Relaxed structures from a DFT study of one Mo atom on free-standing pristine monolayer h-BN

They can include metastable forms and reference structures, such as a clean host or a free molecule. Learned potentials proposed many of the starting structures, and made any amorphous part.

A slab (B36MoN36, net moment 4 μB), relaxed in r2SCAN+rVV10:
73
Lattice="14.9964 0 0 -7.4982 12.9873 0 0 0 14" pbc="T T F"
N 1.25 0.702 5.489
N 3.748 0.703 5.503
N 6.248 0.703 5.505
N 8.747 0.703 5.502
N 11.247 0.703 5.498
N 13.745 0.702 5.486
B -0.001 1.42 5.486
B 2.5 1.424 5.495
B 4.998 1.425 5.504
B 7.497 1.425 5.503
B 9.997 1.425 5.5
B 12.495 1.424 5.49
N -0.001 2.868 5.481
N 2.5 2.867 5.491
N 4.998 2.868 5.503
N 7.497 2.868 5.502
N 9.997 2.868 5.497
N 12.495 2.867 5.485
B -1.254 3.591 5.485
B 1.253 3.591 5.488
B 3.75 3.59 5.499
B 6.248 3.589 5.502
B 8.747 3.589 5.5
B 11.245 3.59 5.493
N -1.251 5.033 5.485
N 1.249 5.033 5.488
N 3.749 5.032 5.499
N 6.248 5.032 5.501
N 8.747 5.032 5.499
N 11.246 5.032 5.493
B -2.501 5.755 5.491
B -0.001 5.755 5.489
B 2.5 5.755 5.495
B 4.999 5.754 5.501
B 7.498 5.754 5.501
B 9.996 5.754 5.498
N -2.5 7.197 5.495
N -0.001 7.197 5.493
N 2.499 7.197 5.498
N 4.998 7.197 5.502
N 7.497 7.197 5.502
N 9.997 7.197 5.5
B -3.75 7.918 5.5
B -1.251 7.918 5.496
B 1.249 7.918 5.497
B 3.749 7.918 5.502
B 6.248 7.918 5.504
B 8.747 7.918 5.503
N -3.75 9.361 5.504
N -1.25 9.361 5.501
N 1.249 9.361 5.501
N 3.748 9.361 5.504
N 6.248 9.361 5.506
N 8.747 9.361 5.505
B -5 10.082 5.506
B -2.5 10.083 5.504
B -0.001 10.083 5.502
B 2.499 10.083 5.503
B 4.998 10.082 5.506
B 7.498 10.082 5.507
N -4.999 11.525 5.506
N -2.5 11.526 5.506
N -0.001 11.526 5.504
N 2.499 11.526 5.503
N 4.998 11.525 5.504
N 7.498 11.525 5.505
B -6.249 12.245 5.502
B -3.75 12.247 5.506
B -1.25 12.247 5.505
B 1.249 12.247 5.504
B 3.748 12.247 5.503
B 6.247 12.245 5.5
Mo -0.042 2.789 8.519

A slab (B36MoN36, net moment 4 μB), relaxed in r2SCAN+rVV10:
73
Lattice="14.9964 0 0 -7.4982 12.9873 0 0 0 14" pbc="T T F"
N 1.249 0.722 5.473
N 3.749 0.722 5.486
N 6.248 0.722 5.515
N 8.747 0.722 5.53
N 11.246 0.722 5.521
N 13.745 0.722 5.491
B -0.005 1.446 5.486
B 2.502 1.446 5.482
B 4.999 1.444 5.504
B 7.497 1.444 5.527
B 9.996 1.444 5.53
B 12.494 1.444 5.511
N -0.002 2.888 5.491
N 2.499 2.888 5.488
N 4.998 2.887 5.511
N 7.497 2.887 5.533
N 9.996 2.887 5.537
N 12.496 2.887 5.519
B -1.252 3.609 5.511
B 1.249 3.61 5.496
B 3.749 3.609 5.505
B 6.248 3.608 5.527
B 8.747 3.608 5.539
B 11.246 3.609 5.533
N -1.251 5.051 5.521
N 1.249 5.051 5.509
N 3.748 5.051 5.515
N 6.247 5.051 5.532
N 8.747 5.051 5.542
N 11.246 5.051 5.537
B -2.501 5.773 5.531
B -0.001 5.773 5.519
B 2.498 5.773 5.516
B 4.998 5.773 5.526
B 7.497 5.773 5.537
B 9.996 5.773 5.54
N -2.501 7.216 5.531
N -0.001 7.216 5.526
N 2.498 7.216 5.524
N 4.998 7.216 5.527
N 7.497 7.216 5.532
N 9.997 7.216 5.534
B -3.75 7.937 5.529
B -1.251 7.937 5.528
B 1.249 7.937 5.526
B 3.748 7.937 5.526
B 6.247 7.937 5.526
B 8.747 7.937 5.528
N -3.75 9.38 5.516
N -1.251 9.38 5.524
N 1.249 9.38 5.528
N 3.748 9.38 5.524
N 6.247 9.38 5.516
N 8.747 9.38 5.512
B -5 10.1 5.505
B -2.5 10.101 5.516
B -0.001 10.102 5.526
B 2.498 10.102 5.526
B 4.998 10.102 5.517
B 7.497 10.1 5.506
N -4.999 11.544 5.486
N -2.501 11.545 5.506
N -0.001 11.545 5.524
N 2.498 11.545 5.525
N 4.998 11.545 5.509
N 7.497 11.544 5.487
B -6.25 12.262 5.483
B -3.749 12.266 5.492
B -1.25 12.266 5.515
B 1.249 12.267 5.527
B 3.748 12.266 5.519
B 6.246 12.266 5.496
Mo 1.235 0.681 8.527

A slab (B36MoN36, net moment 4 μB), relaxed in r2SCAN+rVV10:
73
Lattice="14.9964 0 0 -7.4982 12.9873 0 0 0 14" pbc="T T F"
N 1.241 0.726 5.486
N 3.741 0.726 5.495
N 6.24 0.726 5.511
N 8.739 0.726 5.515
N 11.238 0.726 5.51
N 13.737 0.726 5.493
B -0.013 1.45 5.493
B 2.495 1.45 5.493
B 4.992 1.448 5.505
B 7.49 1.448 5.515
B 9.988 1.448 5.514
B 12.487 1.448 5.504
N -0.009 2.892 5.494
N 2.491 2.891 5.494
N 4.99 2.891 5.508
N 7.49 2.891 5.516
N 9.989 2.891 5.515
N 12.488 2.891 5.508
B -1.26 3.613 5.504
B 1.241 3.613 5.499
B 3.742 3.613 5.505
B 6.24 3.612 5.514
B 8.739 3.612 5.517
B 11.238 3.612 5.514
N -1.259 5.055 5.51
N 1.241 5.055 5.506
N 3.741 5.055 5.51
N 6.24 5.055 5.516
N 8.739 5.055 5.518
N 11.238 5.055 5.515
B -2.509 5.777 5.514
B -0.009 5.777 5.511
B 2.491 5.777 5.511
B 4.99 5.777 5.515
B 7.49 5.776 5.517
B 9.989 5.777 5.517
N -2.508 7.22 5.515
N -0.009 7.22 5.514
N 2.491 7.22 5.514
N 4.99 7.22 5.515
N 7.49 7.219 5.516
N 9.989 7.219 5.516
B -3.758 7.941 5.515
B -1.259 7.941 5.515
B 1.241 7.941 5.515
B 3.74 7.941 5.515
B 6.24 7.941 5.515
B 8.739 7.94 5.514
N -3.758 9.384 5.511
N -1.258 9.384 5.515
N 1.241 9.384 5.516
N 3.74 9.384 5.514
N 6.24 9.384 5.51
N 8.739 9.384 5.508
B -5.007 10.104 5.505
B -2.508 10.105 5.511
B -0.009 10.106 5.516
B 2.491 10.106 5.515
B 4.99 10.105 5.511
B 7.489 10.104 5.505
N -5.007 11.548 5.495
N -2.508 11.549 5.507
N -0.009 11.549 5.515
N 2.491 11.549 5.514
N 4.99 11.549 5.506
N 7.489 11.548 5.494
B -6.257 12.265 5.493
B -3.757 12.27 5.5
B -1.258 12.27 5.511
B 1.241 12.27 5.515
B 3.74 12.27 5.511
B 6.239 12.269 5.498
Mo 1.159 0.77 8.514

A slab (B36MoN36), relaxed in r2SCAN+rVV10:
73
Lattice="14.9964 0 0 -7.4982 12.9873 0 0 0 14" pbc="T T F"
N 4.987 7.182 5.69
B 3.731 7.912 5.692
B 6.24 7.888 5.747
N 3.716 9.354 5.704
B 5.001 5.745 5.814
N 2.478 7.207 5.753
N 6.224 9.327 5.77
B 2.47 10.087 5.832
B 4.967 10.055 5.78
N 3.75 5.043 5.901
N 6.252 5.021 5.916
B 7.506 5.734 5.939
B 2.499 5.775 5.897
N 7.499 7.176 5.853
B 1.225 7.929 5.859
N 1.216 9.374 5.874
N -0.023 7.215 5.992
B 8.747 7.894 5.98
B 7.461 10.011 6.014
B -0.032 10.096 6.032
N 2.468 11.528 5.965
N 4.949 11.481 5.964
B 6.254 3.584 6.087
N 8.757 5.017 6.09
N 1.259 5.085 6.121
B 10.009 5.731 6.146
B -0.008 5.78 6.15
N -2.514 7.201 6.138
N 9.996 7.178 6.078
B -3.764 7.92 6.131
B -1.274 7.936 6.073
N 8.734 9.338 6.057
N -1.285 9.383 6.099
N -0.037 11.536 6.123
B 1.221 12.249 6.09
B 3.721 12.237 6.075
N 8.742 0.701 6.181
B 7.489 1.424 6.209
N 5.002 2.88 6.223
N 7.507 2.865 6.16
B 3.766 3.631 6.199
B 8.766 3.576 6.182
B -2.501 5.757 6.246
N -3.777 9.369 6.195
B -2.535 10.107 6.23
N 6.23 0.712 6.29
N 11.252 0.684 6.309
B 10.004 1.412 6.265
N 10.021 2.855 6.313
N -1.248 5.05 6.338
N 11.26 5.011 6.293
B -5.03 10.082 6.256
N 7.425 11.411 6.333
B -1.286 12.258 6.275
B 4.984 1.441 6.41
B 11.285 3.562 6.422
N -2.552 11.551 6.372
B 6.152 12.135 6.372
N 2.55 2.982 6.579
B 1.31 3.735 6.594
N -5.054 11.514 6.569
B -3.799 12.281 6.605
N 3.743 0.748 6.734
B 12.506 1.363 6.662
N 12.544 2.841 6.674
B -1.223 3.647 6.72
N 13.618 0.47 6.929
B -6.372 12.017 6.864
B 2.635 1.629 7.13
N 0.085 3.15 7.104
B 0.404 2.061 7.932
N 1.606 1.351 8.078
Mo 0.01 0.13 8.31

A slab (B36MoN36), relaxed in r2SCAN+rVV10:
73
Lattice="14.9964 0 0 -7.4982 12.9873 0 0 0 14" pbc="T T F"
N 1.328 0.674 5.669
B -6.18 12.224 5.748
N -4.951 11.493 5.767
N 3.777 0.701 5.938
N -3.721 9.347 5.933
B -4.966 10.06 5.886
B -3.712 12.241 5.857
B 2.519 1.421 5.959
N 10.008 7.194 6.002
B -3.731 7.907 5.993
B 8.759 7.908 6.023
N 8.767 9.354 5.977
B -2.472 10.075 5.979
N -2.468 11.52 5.951
N 6.268 0.699 6.124
B 5.018 1.418 6.087
N 8.751 5.03 6.121
N 11.249 5.041 6.106
B 7.502 5.747 6.139
B -2.495 5.754 6.145
B 10.001 5.752 6.068
N -2.482 7.193 6.065
N 7.506 7.194 6.104
B -1.232 7.913 6.132
N -1.226 9.356 6.085
B 7.527 10.066 6.088
N 7.533 11.535 6.057
B -1.224 12.244 6.087
B 7.516 1.422 6.218
N 4.992 2.86 6.181
N 7.498 2.865 6.209
B 6.247 3.582 6.197
B 8.751 3.585 6.213
N 6.25 5.027 6.201
N 5.008 7.191 6.242
B 6.258 7.914 6.171
N 6.267 9.366 6.173
B 0.021 10.082 6.179
B 5.005 10.079 6.248
N 0.021 11.524 6.192
N 8.764 0.704 6.319
N 2.469 2.839 6.315
N 9.995 2.872 6.32
B 3.735 3.571 6.277
B 11.238 3.607 6.272
N -1.246 5.042 6.308
N 3.748 5.016 6.33
B 5.001 5.744 6.257
N 0.015 7.192 6.255
N 2.508 7.185 6.317
B 1.264 7.917 6.279
B 3.758 7.91 6.283
N 1.269 9.362 6.256
N 3.762 9.355 6.287
B 2.517 10.091 6.31
N 4.999 11.525 6.323
B 6.245 12.187 6.309
B 1.266 12.251 6.315
B 2.502 5.74 6.367
B 0.006 5.753 6.359
N 2.519 11.536 6.387
B 10.015 1.426 6.455
N 12.469 2.917 6.474
N 1.249 5.014 6.468
B 3.76 12.278 6.513
B -1.295 3.628 6.557
B 1.243 3.572 6.597
N 11.251 0.718 6.719
Mo -0.081 0.756 7.019
N -0.048 2.92 6.984
B 12.406 1.575 7.086
N 13.329 1.451 8.173
B -0.502 2.225 8.331

A slab (B36MoN36, net moment 2 μB), relaxed in r2SCAN+rVV10:
73
Lattice="14.9964 0 0 -7.4982 12.9873 0 0 0 14" pbc="T T F"
Mo -0.021 2.787 5.482
N 1.232 0.712 8.512
N 3.731 0.713 8.497
N 6.23 0.713 8.488
N 8.73 0.713 8.488
N 11.229 0.713 8.497
N 13.728 0.712 8.512
B -0.018 1.43 8.512
B 2.482 1.434 8.506
B 4.981 1.435 8.492
B 7.48 1.435 8.487
B 9.979 1.435 8.492
B 12.477 1.434 8.506
N -0.018 2.878 8.518
N 2.482 2.877 8.509
N 4.981 2.878 8.493
N 7.48 2.878 8.487
N 9.979 2.878 8.493
N 12.478 2.877 8.51
B -1.272 3.601 8.511
B 1.235 3.601 8.511
B 3.732 3.6 8.498
B 6.231 3.599 8.488
B 8.729 3.599 8.488
B 11.227 3.6 8.498
N -1.268 5.043 8.508
N 1.232 5.043 8.508
N 3.731 5.042 8.495
N 6.23 5.042 8.487
N 8.73 5.042 8.487
N 11.229 5.042 8.495
B -2.519 5.765 8.497
B -0.018 5.765 8.503
B 2.482 5.765 8.497
B 4.981 5.764 8.489
B 7.48 5.764 8.486
B 9.979 5.764 8.488
N -2.518 7.207 8.492
N -0.018 7.207 8.495
N 2.481 7.207 8.492
N 4.981 7.207 8.487
N 7.48 7.207 8.485
N 9.979 7.207 8.487
B -3.768 7.928 8.488
B -1.268 7.928 8.491
B 1.232 7.928 8.491
B 3.731 7.928 8.488
B 6.23 7.928 8.486
B 8.73 7.928 8.486
N -3.767 9.371 8.487
N -1.268 9.371 8.488
N 1.231 9.371 8.488
N 3.731 9.371 8.488
N 6.23 9.371 8.488
N 8.73 9.371 8.488
B -5.017 10.092 8.489
B -2.518 10.093 8.487
B -0.018 10.093 8.487
B 2.481 10.093 8.487
B 4.981 10.092 8.489
B 7.48 10.092 8.49
N -5.017 11.535 8.494
N -2.518 11.536 8.488
N -0.018 11.536 8.486
N 2.481 11.536 8.489
N 4.98 11.535 8.494
N 7.48 11.535 8.497
B -6.266 12.256 8.5
B -3.767 12.257 8.492
B -1.268 12.257 8.487
B 1.231 12.257 8.487
B 3.731 12.257 8.493
B 6.23 12.256 8.5

A slab (B36MoN36, net moment 2 μB), relaxed in r2SCAN+rVV10:
73
Lattice="14.9964 0 0 -7.4982 12.9873 0 0 0 14" pbc="T T F"
N 13.668 0.668 5.664
B 6.181 12.218 5.743
N 4.952 11.486 5.764
N 11.22 0.694 5.94
N 3.722 9.34 5.938
B 4.967 10.053 5.886
B 3.713 12.234 5.858
B 12.478 1.414 5.959
N 4.99 7.186 6.01
B 3.732 7.9 6.003
B 6.239 7.901 6.026
N 6.23 9.347 5.975
B 2.473 10.068 5.986
N 2.469 11.512 5.956
N 8.729 0.692 6.132
B 9.979 1.411 6.092
N 3.749 5.034 6.122
N 6.247 5.022 6.131
B 4.997 5.745 6.08
B 7.496 5.74 6.145
N 2.483 7.186 6.079
N 7.492 7.187 6.107
B 1.234 7.906 6.146
N 1.227 9.349 6.097
B 7.471 10.06 6.083
N 7.466 11.528 6.051
B 1.226 12.237 6.095
B 7.482 1.415 6.228
N 7.499 2.858 6.22
N 10.005 2.853 6.187
B 6.247 3.578 6.226
B 8.751 3.575 6.204
N 8.748 5.02 6.207
B 2.496 5.747 6.161
N 9.99 7.184 6.246
B 8.74 7.907 6.172
N 8.731 9.359 6.171
B -5.004 10.072 6.248
B -0.019 10.074 6.191
N -0.02 11.517 6.203
N 6.234 0.697 6.331
N 12.529 2.831 6.318
N 5.002 2.865 6.335
B 3.76 3.6 6.288
B 11.262 3.564 6.282
N 1.248 5.035 6.325
N 11.249 5.009 6.336
B 9.996 5.737 6.262
N -2.507 7.178 6.326
N -0.013 7.185 6.269
B -3.756 7.903 6.288
B -1.263 7.91 6.291
N -3.761 9.348 6.292
N -1.268 9.355 6.267
B -2.516 10.084 6.318
N -4.997 11.518 6.323
B -6.244 12.18 6.305
B -1.264 12.243 6.325
B -2.5 5.732 6.376
B -0.004 5.746 6.373
N -2.518 11.529 6.395
B 4.983 1.419 6.468
N 2.529 2.91 6.489
N -1.248 5.007 6.478
B -3.759 12.271 6.519
B -1.243 3.564 6.604
B 1.295 3.62 6.571
N 3.747 0.71 6.729
Mo 0.081 0.747 7.014
N 0.047 2.911 6.992
B 2.59 1.566 7.096
N 1.663 1.435 8.179
B 0.497 2.208 8.336
